Relaxed crystal structures

CuGa2Si2N5 (P-6m2), relaxed in r2SCAN:
{"group": "P-6m2", "cell": {"a": 3.067, "c": 13.624}, "sites": [["Cu", "1a", 0, 0, 0], ["Ga", "2h", "1/3", "2/3", 0.1791], ["Si", "2i", "2/3", "1/3", 0.3838], ["N", "1f", "2/3", "1/3", 0.5], ["N", "2g", 0, 0, 0.139], ["N", "2h", "1/3", "2/3", 0.3337]]}

CuGa2Si2N5 (P21), relaxed in r2SCAN:
{"group": "P2_1", "cell": {"a": 5.357, "b": 5.057, "c": 8.113, "beta": 109.29}, "sites": [["Si", "2a", 0.8429, -0.0005, -0.0031], ["Cu", "2a", 0.4337, 0.0181, 0.1977], ["Ga", "2a", 0.0353, 0.0014, 0.392], ["Si", "2a", 0.6312, 0, 0.5987], ["Ga", "2a", 0.2406, 0.003, 0.808], ["N", "2a", 0.8713, 0.3446, 0.0125], ["N", "2a", 0.4101, 0.4224, 0.2004], ["N", "2a", 0.0578, 0.3881, 0.4033], ["N", "2a", 0.6163, 0.3436, 0.5666], ["N", "2a", 0.2153, 0.3805, 0.8205]]}

CuGa2Si2N5 (P1), relaxed in r2SCAN:
{"group": "P1", "cell": {"a": 6.221, "b": 13.236, "c": 5.064, "alpha": 90.06, "beta": 89.9, "gamma": 83.84}, "sites": [["Si", "1a", 0, 0, 0], ["Cu", "1a", 0.4965, 0.0076, 0.007], ["Si", "1a", 0.4515, 0.1424, 0.4885], ["Cu", "1a", 0.9578, 0.1347, 0.5077], ["Si", "1a", 0.1913, 0.2009, -0.0086], ["Ga", "1a", 0.69, 0.2005, -0.0073], ["Si", "1a", 0.6601, 0.336, 0.493], ["Ga", "1a", 0.1561, 0.3339, 0.4943], ["Si", "1a", 0.8937, 0.3951, -0.0081], ["Cu", "1a", 0.399, 0.4021, 0.0101], ["Si", "1a", 0.363, 0.5351, 0.4934], ["Cu", "1a", 0.8675, 0.5302, 0.5098], ["Si", "1a", 0.1006, 0.593, -0.0042], ["Ga", "1a", 0.5963, 0.5944, -0.0031], ["Si", "1a", 0.5571, 0.731, 0.4988], ["Ga", "1a", 0.0586, 0.7272, 0.4998], ["Ga", "1a", 0.7899, 0.805, -0.0024], ["Ga", "1a", 0.2925, 0.8019, -0.0003], ["Ga", "1a", 0.7582, 0.9439, 0.5018], ["Ga", "1a", 0.2604, 0.943, 0.5023], ["N", "1a", -0.0015, -0.0105, 0.3369], ["N", "1a", 0.4928, 0.0166, 0.4025], ["N", "1a", 0.4314, 0.1569, 0.8322], ["N", "1a", 0.977, 0.1294, 0.9099], ["N", "1a", 0.2208, 0.2018, 0.3355], ["N", "1a", 0.6589, 0.2118, 0.3788], ["N", "1a", 0.6885, 0.3386, 0.8382], ["N", "1a", 0.1315, 0.3275, 0.8806], ["N", "1a", 0.8776, 0.3849, 0.3363], ["N", "1a", 0.4114, 0.408, 0.4116], ["N", "1a", 0.3397, 0.5473, 0.837], ["N", "1a", 0.8821, 0.5256, 0.9117], ["N", "1a", 0.1295, 0.5933, 0.3402], ["N", "1a", 0.5698, 0.606, 0.3831], ["N", "1a", 0.5609, 0.7334, 0.8475], ["N", "1a", 0.0548, 0.7204, 0.8887], ["N", "1a", 0.7754, 0.7921, 0.3837], ["N", "1a", 0.3132, 0.7964, 0.3876], ["N", "1a", 0.7881, 0.9389, 0.8756], ["N", "1a", 0.236, 0.9354, 0.8767]]}

CuGaSi2N4 (Pc), relaxed in r2SCAN:
{"group": "Pn", "cell": {"a": 6.176, "b": 5.207, "c": 5.028, "beta": 89.87}, "sites": [["Si", "2a", 0.25, 0.8275, 0], ["Ga", "2a", 0.7482, 0.8343, 0.0009], ["Si", "2a", -0.0006, 0.3225, -0.0018], ["Cu", "2a", 0.503, 0.3411, 0.0145], ["N", "2a", 0.2794, 0.8237, 0.346], ["N", "2a", 0.7208, 0.8555, 0.3881], ["N", "2a", 0.9808, 0.29, 0.3432], ["N", "2a", 0.518, 0.353, 0.4179]]}

CuGa2Si2N5 (Cmc21), relaxed in r2SCAN:
{"group": "Cmc2_1", "cell": {"a": 15.13, "b": 5.448, "c": 5.05}, "sites": [["Cu", "4a", 0, 0.6567, 0.17], ["Si", "8b", 0.0966, 0.1575, 0.1582], ["Ga", "8b", 0.1959, 0.6691, 0.1624], ["N", "4a", 0, 0.2931, 1.0691], ["N", "8b", 0.109, 0.1265, 0.5012], ["N", "8b", 0.1912, 0.6728, 0.5501]]}

CuGa2Si2N5 (Pbcn), relaxed in r2SCAN:
{"group": "Pbcn", "cell": {"a": 15.323, "b": 5.638, "c": 5.066}, "sites": [["Cu", "4b", 0, 0.5, 0], ["Si", "8d", 0.1027, 0.1442, 0.3156], ["Ga", "8d", 0.1975, 0.6676, 0.3155], ["N", "4c", 0, 0.257, 0.25], ["N", "8d", 0.1195, 0.1172, 0.6504], ["N", "8d", 0.1899, 0.6679, 0.704]]}

CuGa2Si2N5 (Cc), relaxed in r2SCAN:
{"group": "Cc", "cell": {"a": 15.652, "b": 5.214, "c": 7.991, "beta": 140.4}, "sites": [["Cu", "4a", 0, 0.836, 0], ["Ga", "4a", 0.0927, 0.3293, -0.0161], ["Si", "4a", 0.1956, 0.8253, -0.0057], ["Si", "4a", 0.2919, 0.3223, -0.0138], ["Ga", "4a", 0.396, 0.8342, -0.0141], ["N", "4a", 0.1665, 0.8527, 0.4019], ["N", "4a", 0.245, 0.3481, 0.3832], ["N", "4a", 0.321, 0.8195, 0.3376], ["N", "4a", 0.4301, 0.3053, 0.3217], ["N", "4a", 0.5561, 0.8285, 0.3573]]}

CuGa2Si2N5 (C2), relaxed in r2SCAN:
{"group": "I2", "cell": {"a": 6.991, "b": 4.388, "c": 6.756, "beta": 87.15}, "sites": [["Cu", "2a", 0, 0, 0], ["Si", "4c", 0.1987, -0.0029, 0.3956], ["Ga", "4c", 0.3983, 0.0086, 0.7961], ["N", "2b", 0, 0.2164, 0.5], ["N", "4c", 0.2176, 0.2948, 0.9099], ["N", "4c", 0.3713, 0.2368, 0.284]]}

CuGaSi2N4 (I-4), relaxed in r2SCAN:
{"group": "I-4", "cell": {"a": 4.38, "c": 8.364}, "sites": [["Cu", "2a", 0, 0, 0], ["Si", "2b", 0, 0, 0.5], ["Ga", "2c", 0, 0.5, 0.25], ["Si", "2d", 0, 0.5, 0.75], ["N", "8g", 0.3012, 0.2604, 0.1294]]}

CuGa2Si2N5 (Pna21), relaxed in r2SCAN:
{"group": "Pna2_1", "cell": {"a": 5.405, "b": 15.291, "c": 5.031}, "sites": [["Si", "4a", 0.8446, -0.0026, 0.001], ["Ga", "4a", 0.3387, 0.0955, 0.0011], ["Ga", "4a", 0.8451, 0.1964, -0.0013], ["Cu", "4a", 0.3317, 0.9, 0.0102], ["Si", "4a", 0.8186, 0.7993, 0.0001], ["N", "4a", 0.8675, 0.9936, 0.3475], ["N", "4a", 0.2891, 0.0996, 0.3854], ["N", "4a", 0.8795, 0.2178, 0.3813], ["N", "4a", 0.3218, 0.91, 0.4135], ["N", "4a", 0.8201, 0.7984, 0.3504]]}
